Relaxed structures from a DFT study of La on Hf's site in HfZrO4 (P21)

They can include metastable forms and reference structures, such as a clean host or a free molecule. Learned potentials proposed many of the starting structures, and made any amorphous part.

A periodic cell (Hf31LaO128Zr32, atomic moments summing to 0.9 μB), relaxed in r2SCAN:
192
Lattice="10.1016 -10.1551 -0.0009 -10.1016 -10.1551 0.0009 -10.097 0 -10.5312" pbc="T T T"
La -18.913 -10.198 -10.468
Hf -13.965 -15.246 -10.363
Hf -8.926 -15.221 -10.363
Hf -8.921 -10.152 -10.361
Hf -3.88 -10.158 -10.362
Hf -13.97 -10.143 -10.369
Hf -13.971 -5.052 -10.351
Hf -8.916 -5.085 -10.359
O -7.885 -17.045 -9.833
O -12.953 -11.956 -9.838
O -7.903 -11.953 -9.832
O -2.878 -11.975 -9.838
O -12.943 -6.866 -9.837
O -7.901 -6.908 -9.848
O -2.845 -6.88 -9.83
O -7.845 -2.098 -9.734
O -10.291 -13.941 -9.332
O -5.247 -13.948 -9.328
O -10.288 -8.885 -9.335
O -5.248 -8.882 -9.334
O -15.307 -8.848 -9.326
O -10.305 -3.846 -9.329
O -5.235 -3.819 -9.329
O -0.297 -8.803 -9.216
O -10.265 -16.458 -9.134
O -5.21 -16.468 -9.12
O -0.237 -11.514 -9.075
O -15.334 -11.414 -9.145
O -10.282 -11.415 -9.132
O -5.245 -11.418 -9.126
O -10.284 -6.363 -9.135
O -5.224 -6.352 -9.129
O -12.988 -14.525 -8.611
O -7.941 -14.523 -8.606
O -2.887 -14.517 -8.607
O -7.941 -9.457 -8.605
O -2.921 -9.484 -8.591
O -12.984 -9.447 -8.612
O -7.985 -4.503 -8.553
O -7.862 -19.513 -8.45
Zr -13.96 -12.689 -8.07
Zr -8.915 -12.678 -8.066
Zr -3.873 -12.673 -8.059
Zr -13.955 -7.599 -8.068
Zr -8.908 -7.605 -8.07
Zr -3.856 -7.621 -8.064
Zr -8.931 -17.73 -8.042
Zr -8.91 -2.587 -8.034
Zr -11.28 -15.213 -7.736
Zr -6.235 -15.208 -7.72
Zr -16.269 -10.144 -7.713
Zr -11.274 -10.142 -7.737
Zr -6.23 -10.141 -7.731
Zr -1.165 -10.137 -7.739
Zr -11.279 -5.081 -7.739
Zr -6.228 -5.087 -7.731
O -7.208 -17.026 -7.16
O -12.251 -11.989 -7.197
O -7.206 -11.983 -7.181
O -2.174 -11.986 -7.172
O -12.244 -6.917 -7.197
O -7.183 -6.939 -7.192
O -2.147 -6.906 -7.194
O -7.209 -1.805 -7.161
O -9.915 -13.955 -6.667
O -4.867 -13.952 -6.664
O -14.951 -8.868 -6.652
O -9.911 -8.883 -6.685
O -4.863 -8.88 -6.662
O -9.932 -3.823 -6.65
O -4.869 -3.8 -6.671
O 0.216 -8.88 -6.628
O -9.904 -16.486 -6.462
O -4.841 -16.488 -6.468
O -14.937 -11.42 -6.467
O -9.893 -11.416 -6.474
O -4.854 -11.414 -6.465
O 0.192 -11.424 -6.454
O -9.895 -6.348 -6.468
O -4.844 -6.341 -6.468
O -7.251 -14.475 -5.958
O -2.201 -14.496 -5.97
O -12.298 -9.416 -5.969
O -2.191 -9.401 -5.974
O -7.254 -4.327 -5.966
O -2.202 -4.325 -5.97
O -7.24 -9.417 -5.949
O 2.871 -9.409 -5.933
Hf -6.213 -17.74 -5.428
Hf -11.275 -12.681 -5.446
Hf -6.218 -12.686 -5.434
Hf -1.174 -12.694 -5.437
Hf -11.268 -7.615 -5.443
Hf -6.216 -7.61 -5.439
Hf -1.159 -7.612 -5.439
Hf -6.229 -2.532 -5.44
Hf -8.922 -15.222 -5.093
Hf -3.869 -15.225 -5.097
Hf -8.923 -10.15 -5.097
Hf -3.858 -10.151 -5.11
Hf 1.158 -10.157 -5.089
Hf -13.977 -10.144 -5.095
Hf -8.931 -5.07 -5.098
Hf -3.877 -5.064 -5.104
O -2.845 -17.031 -4.571
O 2.199 -11.953 -4.562
O -2.842 -11.946 -4.566
O -7.896 -6.867 -4.577
O -2.834 -6.862 -4.579
O 2.208 -6.861 -4.558
O -2.847 -1.785 -4.567
O -7.886 -11.945 -4.541
O -5.244 -13.958 -4.067
O -0.198 -13.954 -4.061
O -10.286 -8.882 -4.109
O -5.231 -8.877 -4.068
O -0.199 -8.876 -4.055
O 4.845 -8.873 -4.067
O -5.251 -3.802 -4.074
O -0.198 -3.8 -4.069
O -5.226 -16.496 -3.87
O -0.185 -16.492 -3.866
O -10.294 -11.419 -3.901
O -5.219 -11.431 -3.874
O -0.18 -11.415 -3.861
O 4.86 -11.413 -3.877
O -5.229 -6.336 -3.873
O -0.172 -6.339 -3.866
O -2.915 -19.587 -3.352
O -2.879 -9.44 -3.359
O -7.939 -14.512 -3.34
O -2.887 -14.521 -3.348
O 2.151 -14.522 -3.345
O -7.944 -9.445 -3.307
O 2.154 -9.449 -3.349
O -2.897 -4.377 -3.345
Zr -3.87 -17.748 -2.795
Zr -8.94 -12.682 -2.809
Zr -3.852 -12.687 -2.805
Zr 1.181 -12.682 -2.797
Zr -8.916 -7.582 -2.816
Zr -3.838 -7.58 -2.822
Zr 1.184 -7.606 -2.795
Zr -3.893 -2.532 -2.808
Zr -6.234 -15.235 -2.476
Zr -1.184 -15.218 -2.458
Zr -11.325 -10.157 -2.51
Zr -6.17 -10.124 -2.506
Zr -1.177 -10.142 -2.466
Zr 3.87 -10.143 -2.468
Zr -6.235 -5.051 -2.477
Zr -1.178 -5.074 -2.474
O -2.183 -17.029 -1.913
O -2.148 -11.986 -1.929
O 2.889 -11.986 -1.926
O -7.202 -6.866 -1.923
O -2.134 -6.92 -1.931
O 2.904 -6.924 -1.936
O -2.24 -1.834 -1.908
O -7.292 -11.881 -1.831
O -10.049 -8.807 -1.532
O -4.865 -13.964 -1.415
O 0.183 -13.954 -1.399
O -4.739 -8.865 -1.412
O 0.193 -8.886 -1.404
O 5.234 -8.878 -1.408
O -4.873 -3.789 -1.399
O 0.194 -3.842 -1.402
O 0.044 -1.37 -1.325
O -4.858 -16.496 -1.202
O 0.201 -16.485 -1.197
O -4.844 -11.416 -1.229
O 0.199 -11.417 -1.2
O 5.223 -11.409 -1.203
O 0.206 -6.355 -1.2
O -4.822 -6.306 -1.22
O -6.964 -9.293 -0.762
O -2.203 -14.481 -0.697
O 2.855 -14.489 -0.698
O -2.174 -9.429 -0.689
O 2.852 -9.42 -0.706
O 7.891 -9.423 -0.695
O -2.2 -4.357 -0.707
O 2.874 -4.378 -0.707
Hf -1.176 -17.775 -0.172
Hf -6.188 -12.734 -0.186
Hf -1.171 -12.684 -0.169
Hf 3.874 -12.685 -0.168
Hf -1.164 -7.614 -0.165
Hf 3.883 -7.619 -0.173
Hf -6.164 -7.523 -0.166
Hf -1.213 -2.577 -0.16

A periodic cell (Hf15LaO64Zr16, charge +1), relaxed in HSE06:
96
Lattice="-0.0046 0 10.5321 10.0993 0 5.2652 -0.0023 10.1551 5.266" pbc="T T T"
O 2.283 0.836 1.991
Zr 1.153 2.553 2.489
Zr 3.879 0.004 2.84
O 2.861 3.3 3.348
O 5.237 1.265 3.847
O 0.151 1.259 3.852
O 0.197 6.319 3.851
O 0.167 3.8 4.057
O 7.92 0.742 4.541
O 2.857 0.757 4.605
O 2.875 5.802 4.559
Hf 3.869 2.544 5.085
Hf 1.137 0.041 5.415
Hf 1.171 5.08 5.427
O 2.183 3.268 5.965
O 7.227 3.254 5.974
O 2.277 8.129 6.087
O 4.847 1.224 6.442
O 9.837 1.332 6.541
O 4.858 6.317 6.471
O 4.861 3.78 6.668
O 7.169 0.713 7.186
O 2.124 5.684 7.239
O 7.22 5.786 7.172
O 2.083 0.772 7.259
Zr 6.269 2.541 7.639
Zr 1.163 2.624 7.708
Zr 1.18 7.595 7.738
Zr 6.225 7.599 7.735
Zr 8.932 0.007 8.011
Zr 3.845 5.046 8.053
Zr 8.91 5.08 8.055
O 7.909 3.277 8.577
O 7.861 8.345 8.599
O 2.867 3.262 8.668
O 2.836 8.364 8.696
O 0.089 1.358 9.006
O 5.218 6.329 9.111
O 0.172 6.354 9.143
O 4.935 1.163 9.199
O 0.186 3.838 9.315
O 5.283 3.788 9.315
O 0.196 8.9 9.328
O 5.239 8.866 9.308
O 3.573 0.779 9.601
O 7.768 0.808 9.749
O 2.859 5.808 9.838
O 7.909 5.825 9.806
Hf 8.879 2.545 10.342
Hf 3.896 7.582 10.336
Hf 8.922 7.609 10.355
Hf 3.927 2.734 10.469
Hf 1.151 5.089 10.698
Hf 6.254 5.101 10.7
Hf 6.258 10.141 10.656
O 2.163 3.27 11.235
O 7.226 3.296 11.244
O 7.289 8.37 11.246
O 2.392 8.563 11.444
O 4.892 1.323 11.726
O 9.867 1.276 11.683
O 4.875 6.336 11.744
O 9.908 6.341 11.736
O 9.886 3.821 11.923
O 4.959 8.802 11.851
O 4.873 3.85 11.958
O 9.929 8.857 11.953
O 7.206 0.712 12.437
O 7.241 5.803 12.441
O 2.181 5.856 12.431
Zr 6.239 2.543 13.003
Zr 1.11 7.61 12.995
Zr 6.283 7.6 13.004
Zr 3.712 9.885 12.969
Zr 8.897 0.005 13.285
Zr 3.846 5.096 13.35
Zr 8.921 5.086 13.328
O 7.907 3.288 13.885
O 7.947 8.343 13.873
O 2.731 8.413 14.03
O 5.24 6.33 14.383
O 0.07 8.819 14.461
O 5.238 8.857 14.497
O 5.235 3.802 14.581
O 7.894 5.827 15.08
Hf 8.944 2.531 15.607
Hf 3.926 7.578 15.626
Hf 8.917 7.625 15.607
La 1.351 10.146 15.824
Hf 6.223 5.073 15.947
Hf 6.208 10.102 15.985
O 7.225 8.351 16.496
O 9.906 6.375 17.008
O 9.93 8.89 17.149
O 9.921 3.851 17.196
O 4.848 8.889 17.202

A periodic cell (Hf15LaO64Zr16, net moment 1 μB), relaxed in HSE06:
96
Lattice="-0.0046 0 10.5321 10.0993 0 5.2652 -0.0023 10.1551 5.266" pbc="T T T"
O 2.254 0.801 2.246
Zr 1.148 2.599 2.519
O 2.877 3.305 3.369
O 0.199 1.276 3.904
O 5.229 1.296 3.862
O 0.191 6.32 3.86
O 0.178 3.815 4.062
O 2.822 0.75 4.525
O 7.907 0.733 4.567
O 2.878 5.793 4.551
Hf 3.908 2.626 5.095
Hf 6.235 -0.001 5.441
Hf 1.181 5.087 5.441
O 2.187 3.266 5.955
O 7.241 3.28 5.952
O 2.229 8.085 6.069
O 4.831 1.278 6.44
O 4.853 6.338 6.465
O 9.822 1.358 6.603
O 4.864 3.815 6.656
O 2.173 0.731 7.142
O 7.192 0.701 7.187
O 2.119 5.689 7.241
O 7.216 5.793 7.183
Zr 1.182 2.568 7.714
Zr 6.258 2.561 7.716
Zr 6.222 7.602 7.722
Zr 1.176 7.575 7.763
Zr 3.909 0.046 8.046
Zr 8.921 0.013 8.059
Zr 3.858 5.09 8.063
Zr 8.921 5.093 8.059
Zr 3.991 10.12 8.051
O 2.883 3.285 8.6
O 7.94 3.256 8.593
O 2.876 8.344 8.632
O 7.837 8.341 8.618
O 0.067 1.341 9.005
O 5.358 1.305 9.095
O 0.16 6.332 9.137
O 5.217 6.369 9.122
O 0.187 3.82 9.328
O 5.258 3.854 9.295
O 0.164 8.882 9.324
O 5.224 8.904 9.328
O 3.079 0.855 9.739
O 7.939 0.719 9.835
O 2.852 5.815 9.834
O 7.899 5.805 9.809
Hf 3.916 2.598 10.338
Hf 8.913 2.542 10.365
Hf 3.849 7.62 10.364
Hf 8.894 7.589 10.369
Hf 6.227 0.011 10.66
Hf 1.161 5.078 10.706
Hf 6.219 5.101 10.703
Hf 1.065 10.137 10.732
O 7.229 3.282 11.228
O 7.214 8.344 11.231
O 2.189 3.238 11.251
O 2.17 8.363 11.26
O 4.87 1.286 11.724
O 9.875 1.272 11.734
O 9.893 6.312 11.738
O 4.85 6.356 11.738
O 4.876 3.828 11.942
O 9.909 3.795 11.935
O 4.849 8.884 11.931
O 9.846 8.798 12.01
O 7.182 0.724 12.447
O 7.221 5.809 12.447
O 2.165 5.814 12.458
Zr 6.23 2.557 12.985
Zr 1.146 7.631 12.997
Zr 6.226 7.634 12.988
Zr 8.861 0 13.313
Zr 3.856 5.093 13.315
Zr 8.911 5.074 13.321
O 7.907 3.278 13.868
O 7.886 8.343 13.888
O 2.786 8.437 13.948
O 5.223 6.361 14.369
O 0.044 8.799 14.474
O 5.247 3.838 14.573
O 5.22 8.908 14.555
O 7.896 5.815 15.079
Hf 8.924 2.537 15.621
Hf 3.883 7.588 15.6
Hf 8.89 7.615 15.61
La 1.251 10.133 15.9
Hf 6.23 5.086 15.958
O 7.217 8.347 16.497
O 9.897 6.372 17.01
O 9.924 3.86 17.207
O 4.859 8.884 17.178
O 9.875 8.901 17.176

A periodic cell (Hf15LaO64Zr16, charge -1), relaxed in HSE06:
96
Lattice="-0.0046 0 10.5321 10.0993 0 5.2652 -0.0023 10.1551 5.266" pbc="T T T"
O 2.257 0.824 2.047
Zr 1.178 2.554 2.477
Zr 3.884 0.026 2.826
O 2.884 3.284 3.356
O 0.218 1.268 3.87
O 5.25 1.293 3.861
O 0.187 6.309 3.857
O 0.186 3.803 4.061
O 2.909 0.725 4.628
O 7.905 0.722 4.56
O 2.876 5.791 4.557
Hf 3.878 2.552 5.096
Hf 1.185 0.005 5.429
Hf 1.177 5.078 5.436
O 2.18 3.252 5.953
O 7.246 3.28 5.956
O 2.22 8.071 6.062
O 4.872 1.287 6.483
O 4.848 6.343 6.473
O 9.811 1.348 6.575
O 4.87 3.814 6.67
O 2.157 0.716 7.225
O 7.205 0.686 7.188
O 2.113 5.678 7.246
O 7.21 5.791 7.192
Zr 1.183 2.561 7.715
Zr 6.261 2.555 7.718
Zr 6.198 7.629 7.725
Zr 1.168 7.582 7.752
Zr 8.937 0.013 8.053
Zr 3.916 0.055 8.055
Zr 3.856 5.081 8.063
Zr 8.918 5.079 8.055
O 7.952 3.245 8.59
O 2.89 3.278 8.601
O 7.828 8.34 8.615
O 2.854 8.361 8.64
O 0.049 1.345 8.991
O 5.373 1.308 9.114
O 0.156 6.341 9.137
O 5.216 6.371 9.124
O 0.192 3.82 9.327
O 5.259 3.85 9.306
O 0.185 8.887 9.324
O 5.22 8.901 9.326
O 7.949 0.711 9.833
O 3.102 0.855 9.752
O 2.855 5.827 9.831
O 7.903 5.798 9.815
Hf 8.93 2.529 10.362
Hf 3.918 2.593 10.355
Hf 3.861 7.632 10.365
Hf 8.89 7.586 10.36
Hf 6.223 0.025 10.679
Hf 1.168 5.086 10.705
Hf 6.223 5.1 10.705
Hf 6.233 10.153 10.699
O 2.202 3.283 11.232
O 7.24 3.285 11.226
O 7.207 8.328 11.228
O 2.18 8.344 11.27
O 4.891 1.308 11.74
O 9.923 1.265 11.701
O 9.888 6.306 11.737
O 4.849 6.359 11.744
O 4.887 3.84 11.949
O 9.905 3.793 11.941
O 4.854 8.886 11.94
O 9.844 8.795 11.994
O 7.211 0.742 12.439
O 2.164 5.809 12.465
O 7.219 5.807 12.453
Zr 6.23 2.561 12.993
Zr 1.145 7.631 12.993
Zr 6.231 7.634 12.993
Zr 3.853 5.082 13.332
Zr 8.909 5.074 13.329
O 7.907 3.286 13.874
O 7.9 8.333 13.888
O 2.787 8.438 13.962
O 5.221 6.362 14.38
O 0.035 8.781 14.453
O 5.239 3.825 14.583
O 5.23 8.907 14.562
O 7.894 5.818 15.089
Hf 8.923 2.528 15.62
Hf 3.882 7.598 15.615
Hf 8.902 7.634 15.619
La 1.255 10.122 15.864
Hf 6.226 5.077 15.966
O 7.216 8.36 16.504
O 9.894 6.369 17.01
O 9.934 3.853 17.202
O 4.84 8.911 17.191
O 9.892 8.895 17.165
Zr 8.875 10.145 18.549

A periodic cell (Hf15LaO64Zr16, net moment 1 μB), relaxed in HSE06:
96
Lattice="-0.0046 0 10.5321 10.0993 0 5.2652 -0.0023 10.1551 5.266" pbc="T T T"
O 2.275 0.862 2.027
Zr 1.172 2.561 2.483
Zr 3.912 0.075 2.79
O 2.873 3.305 3.376
O 0.225 1.261 3.872
O 5.258 1.302 3.86
O 0.188 6.311 3.85
O 0.18 3.799 4.063
O 2.912 0.709 4.601
O 7.904 0.718 4.563
O 2.86 5.843 4.573
Hf 3.882 2.546 5.104
Hf 1.187 0.011 5.429
Hf 1.18 5.06 5.432
O 2.18 3.245 5.957
O 7.246 3.277 5.963
O 2.367 8.152 6.26
O 4.869 1.279 6.485
O 4.855 6.34 6.47
O 9.815 1.345 6.58
O 4.862 3.808 6.674
O 2.163 0.709 7.224
O 7.205 0.68 7.186
O 2.092 5.679 7.242
O 7.215 5.796 7.193
Zr 1.177 2.562 7.718
Zr 6.256 2.554 7.722
Zr 6.198 7.626 7.725
Zr 1.04 7.538 7.782
Zr 8.933 0.018 8.056
Zr 3.923 0.06 8.056
Zr 3.84 5.083 8.056
Zr 8.919 5.073 8.054
O 2.805 8.367 8.508
O 7.946 3.243 8.596
O 2.883 3.28 8.606
O 7.822 8.352 8.613
O 0.052 1.339 9
O 5.376 1.307 9.119
O 5.209 6.37 9.116
O 0.125 6.313 9.151
O 0.189 3.811 9.332
O 5.252 3.851 9.305
O 0.189 8.87 9.323
O 5.178 8.902 9.323
O 7.958 0.705 9.829
O 3.109 0.853 9.758
O 2.84 5.846 9.819
O 7.898 5.801 9.808
Hf 8.878 7.585 10.338
Hf 8.932 2.527 10.363
Hf 3.915 2.603 10.357
Hf 3.899 7.6 10.386
Hf 6.235 0.035 10.683
Hf 1.169 5.076 10.711
Hf 6.226 5.088 10.697
Hf 6.226 10.15 10.698
O 2.205 3.297 11.24
O 7.241 3.286 11.227
O 2.203 8.344 11.227
O 7.2 8.326 11.217
O 4.897 1.32 11.744
O 9.926 1.266 11.706
O 9.889 6.311 11.725
O 4.857 6.36 11.733
O 9.899 3.792 11.942
O 4.882 3.847 11.955
O 9.848 8.787 11.972
O 4.852 8.874 11.952
O 7.218 0.753 12.435
O 7.217 5.801 12.449
O 2.178 5.825 12.461
Zr 6.229 2.574 12.992
Zr 1.145 7.627 12.989
Zr 6.251 7.634 12.986
Zr 8.885 5.045 13.335
Zr 3.846 5.078 13.342
O 7.903 3.28 13.884
O 7.923 8.321 13.876
O 2.763 8.438 14.042
O 5.225 6.363 14.374
O 0.042 8.778 14.458
O 5.232 3.827 14.591
O 5.258 8.908 14.551
O 7.882 5.815 15.092
Hf 8.921 2.524 15.628
Hf 3.97 7.598 15.59
Hf 8.891 7.626 15.635
La 1.252 10.139 15.867
Hf 6.23 5.062 15.977
O 7.22 8.361 16.501
O 9.901 6.369 17.015
O 9.933 3.849 17.204
O 4.868 8.924 17.183
O 9.904 8.894 17.167
Zr 8.878 10.15 18.55

A periodic cell (Hf15LaO64Zr16, charge +1), relaxed in DD-RSH-CAM:
96
Lattice="-0.0046 0 10.5321 10.0993 0 5.2652 -0.0023 10.1551 5.266" pbc="T T T"
O 2.317 0.875 1.972
Zr 1.155 2.546 2.497
O 2.836 3.326 3.369
O 0.137 1.248 3.834
O 5.222 1.255 3.824
O 0.178 6.3 3.829
O 0.146 3.788 4.076
O 7.902 0.762 4.521
O 2.853 5.824 4.54
O 2.837 0.776 4.583
Hf 3.866 2.531 5.087
Hf 1.142 0.028 5.412
Hf 1.175 5.064 5.425
O 2.205 3.287 5.986
O 7.243 3.272 5.992
O 2.306 8.149 6.119
O 4.864 1.219 6.42
O 9.849 1.334 6.529
O 4.876 6.311 6.451
O 4.877 3.773 6.687
O 7.192 0.735 7.169
O 2.105 0.794 7.239
O 2.145 5.709 7.224
O 7.24 5.807 7.156
Zr 6.276 2.533 7.638
Zr 1.164 2.616 7.708
Zr 1.187 7.584 7.742
Zr 6.226 7.587 7.737
Zr 8.905 5.065 8.048
Zr 3.841 5.035 8.053
Zr 3.87 10.144 8.104
O 7.887 3.296 8.591
O 7.831 8.372 8.616
O 2.846 3.282 8.683
O 2.813 8.389 8.718
O 0.076 1.35 8.989
O 0.154 6.341 9.121
O 5.199 6.324 9.09
O 4.923 1.148 9.177
O 0.169 3.827 9.334
O 5.265 3.786 9.335
O 0.178 8.889 9.346
O 5.222 8.861 9.327
O 3.574 0.795 9.578
O 7.752 0.82 9.735
O 2.837 5.831 9.82
O 7.888 5.845 9.786
Hf 8.872 2.527 10.345
Hf 3.892 7.573 10.343
Hf 8.915 7.593 10.357
Hf 3.929 2.722 10.475
Hf 1.155 5.08 10.698
Hf 6.259 5.088 10.696
Hf 6.263 10.129 10.656
O 2.185 3.3 11.261
O 7.244 3.313 11.261
O 7.304 8.386 11.263
O 2.408 8.579 11.458
O 4.919 1.319 11.705
O 9.884 1.27 11.669
O 4.894 6.326 11.723
O 9.927 6.333 11.715
O 9.902 3.814 11.942
O 4.974 8.791 11.872
O 4.883 3.836 11.975
O 9.94 8.845 11.976
O 7.23 0.739 12.42
O 7.265 5.827 12.422
O 2.204 5.883 12.418
Zr 6.243 2.529 13.007
Zr 1.109 7.596 13.004
Zr 6.287 7.588 13.011
Zr 3.709 9.874 12.966
Zr 3.839 5.083 13.347
Zr 8.918 5.072 13.323
Zr 8.926 10.149 13.272
O 7.887 3.311 13.898
O 7.924 8.368 13.889
O 2.713 8.435 14.039
O 5.223 6.316 14.359
O 0.048 8.799 14.47
O 5.223 8.84 14.52
O 5.218 3.794 14.598
O 7.873 5.846 15.059
Hf 8.933 2.519 15.607
Hf 3.919 7.562 15.63
Hf 8.911 7.612 15.607
La 1.351 10.125 15.826
Hf 6.225 5.063 15.942
Hf 6.211 10.09 15.983
O 7.248 8.369 16.516
O 9.922 6.37 16.989
O 9.937 3.846 17.218
O 4.87 8.884 17.222
O 9.947 8.883 17.168
Zr 8.888 10.142 18.547

A periodic cell (Hf15LaO64Zr16, net moment 1 μB), relaxed in DD-RSH-CAM:
96
Lattice="-0.0046 0 10.5321 10.0993 0 5.2652 -0.0023 10.1551 5.266" pbc="T T T"
O 2.287 0.833 2.19
Zr 1.164 2.572 2.509
O 2.865 3.311 3.393
O 5.197 1.296 3.837
O 0.176 6.301 3.839
O 0.212 1.255 3.896
O 0.171 3.794 4.074
O 7.88 0.755 4.549
O 2.863 5.808 4.536
O 2.822 0.763 4.57
Hf 3.925 2.642 5.112
Hf 1.186 5.069 5.435
O 2.209 3.28 5.975
O 7.259 3.301 5.97
O 2.254 8.102 6.089
O 4.84 1.269 6.423
O 4.87 6.332 6.448
O 9.829 1.352 6.591
O 4.884 3.809 6.677
O 2.18 0.743 7.135
O 7.21 0.718 7.171
O 2.138 5.709 7.223
O 7.24 5.819 7.168
Zr 6.269 2.542 7.721
Zr 1.188 2.552 7.721
Zr 6.222 7.597 7.724
Zr 1.181 7.566 7.762
Zr 3.901 0.035 8.046
Zr 3.965 10.114 8.028
Zr 8.925 0 8.052
Zr 3.852 5.081 8.061
Zr 8.921 5.074 8.053
O 2.864 3.312 8.615
O 7.926 3.27 8.606
O 7.806 8.368 8.637
O 2.846 8.377 8.654
O 0.052 1.33 8.996
O 5.345 1.292 9.072
O 0.141 6.322 9.112
O 5.198 6.367 9.1
O 0.171 3.81 9.345
O 5.244 3.847 9.313
O 0.141 8.868 9.346
O 5.194 8.905 9.345
O 3.054 0.884 9.709
O 7.932 0.739 9.814
O 2.832 5.842 9.813
O 7.881 5.819 9.791
Hf 3.913 2.591 10.343
Hf 8.916 2.53 10.368
Hf 3.841 7.612 10.367
Hf 8.885 7.571 10.373
Hf 6.235 0.002 10.652
Hf 1.166 5.07 10.703
Hf 6.225 5.089 10.703
Hf 1.043 10.11 10.749
Hf 6.233 10.14 10.702
O 7.252 3.302 11.242
O 7.225 8.36 11.243
O 2.214 3.277 11.264
O 2.183 8.383 11.28
O 4.895 1.282 11.696
O 9.881 1.262 11.728
O 4.864 6.348 11.718
O 9.909 6.298 11.716
O 4.895 3.821 11.963
O 9.93 3.784 11.954
O 9.858 8.784 12.029
O 4.862 8.879 11.95
O 7.202 0.745 12.431
O 2.187 5.836 12.446
O 7.243 5.834 12.429
Zr 6.235 2.543 12.986
Zr 1.146 7.616 13.004
Zr 6.228 7.623 12.99
Zr 3.852 5.081 13.312
Zr 8.908 5.06 13.314
O 7.889 3.296 13.879
O 7.862 8.369 13.9
O 2.763 8.458 13.965
O 5.205 6.356 14.345
O 0.022 8.778 14.483
O 5.241 3.841 14.591
O 5.201 8.902 14.571
O 7.879 5.832 15.059
Hf 8.918 2.526 15.624
Hf 3.88 7.575 15.602
Hf 8.881 7.599 15.61
La 1.252 10.115 15.9
Hf 6.242 5.08 15.958
O 7.233 8.367 16.51
O 9.914 6.367 16.992
O 9.947 3.856 17.225
O 4.877 8.882 17.194
O 9.883 8.891 17.198
Zr 8.847 10.142 18.583

A periodic cell (Hf15LaO64Zr16, charge -1), relaxed in DD-RSH-CAM:
96
Lattice="-0.0046 0 10.5321 10.0993 0 5.2652 -0.0023 10.1551 5.266" pbc="T T T"
O 2.286 0.85 2.027
Zr 1.18 2.541 2.48
Zr 3.881 0.011 2.827
O 2.86 3.308 3.374
O 0.203 1.258 3.848
O 5.232 1.285 3.838
O 0.171 6.297 3.834
O 0.168 3.793 4.082
O 7.884 0.743 4.544
O 2.857 5.813 4.541
O 2.888 0.746 4.612
Hf 3.874 2.538 5.099
Hf 1.181 5.063 5.433
O 2.199 3.27 5.972
O 7.266 3.299 5.974
O 2.245 8.092 6.083
O 4.887 1.274 6.463
O 4.868 6.336 6.452
O 9.828 1.344 6.558
O 4.888 3.805 6.694
O 2.179 0.738 7.206
O 7.227 0.709 7.172
O 2.135 5.7 7.229
O 7.234 5.816 7.175
Zr 1.186 2.545 7.717
Zr 6.264 2.537 7.72
Zr 6.203 7.616 7.727
Zr 1.175 7.57 7.752
Zr 8.936 0.001 8.048
Zr 3.911 0.041 8.054
Zr 3.854 5.068 8.061
Zr 8.915 5.065 8.053
O 2.864 3.304 8.618
O 7.929 3.268 8.606
O 7.801 8.366 8.631
O 2.83 8.386 8.66
O 0.036 1.335 8.974
O 5.355 1.294 9.091
O 0.14 6.332 9.113
O 5.198 6.364 9.101
O 0.172 3.812 9.349
O 5.241 3.843 9.327
O 0.165 8.878 9.343
O 5.199 8.894 9.349
O 3.079 0.878 9.727
O 7.933 0.731 9.814
O 2.834 5.849 9.813
O 7.882 5.817 9.797
Hf 8.927 2.516 10.364
Hf 3.915 2.582 10.359
Hf 3.854 7.619 10.368
Hf 8.885 7.572 10.36
Hf 6.229 0.013 10.675
Hf 1.172 5.074 10.705
Hf 6.228 5.085 10.704
Hf 1.185 10.144 10.691
Hf 6.238 10.138 10.698
O 7.26 3.305 11.243
O 7.225 8.348 11.245
O 2.221 3.308 11.25
O 2.198 8.364 11.29
O 4.912 1.3 11.718
O 9.942 1.256 11.681
O 9.907 6.297 11.716
O 4.869 6.351 11.722
O 4.904 3.832 11.973
O 9.922 3.784 11.964
O 9.858 8.781 12.018
O 4.871 8.878 11.964
O 7.237 0.766 12.421
O 2.187 5.837 12.45
O 7.243 5.832 12.435
Zr 6.234 2.546 12.994
Zr 1.144 7.621 12.997
Zr 6.235 7.62 12.996
Zr 3.848 5.069 13.331
Zr 8.907 5.061 13.325
O 7.885 3.309 13.889
O 7.877 8.36 13.903
O 2.766 8.459 13.975
O 5.204 6.353 14.356
O 0.015 8.766 14.466
O 5.22 3.817 14.604
O 5.21 8.9 14.583
O 7.875 5.838 15.07
Hf 8.918 2.513 15.623
Hf 3.878 7.585 15.616
Hf 8.898 7.621 15.619
La 1.252 10.103 15.859
Hf 6.232 5.062 15.964
O 7.238 8.383 16.521
O 9.914 6.364 16.989
O 9.953 3.85 17.227
O 4.861 8.905 17.215
O 9.907 8.888 17.186
Zr 8.872 10.128 18.55
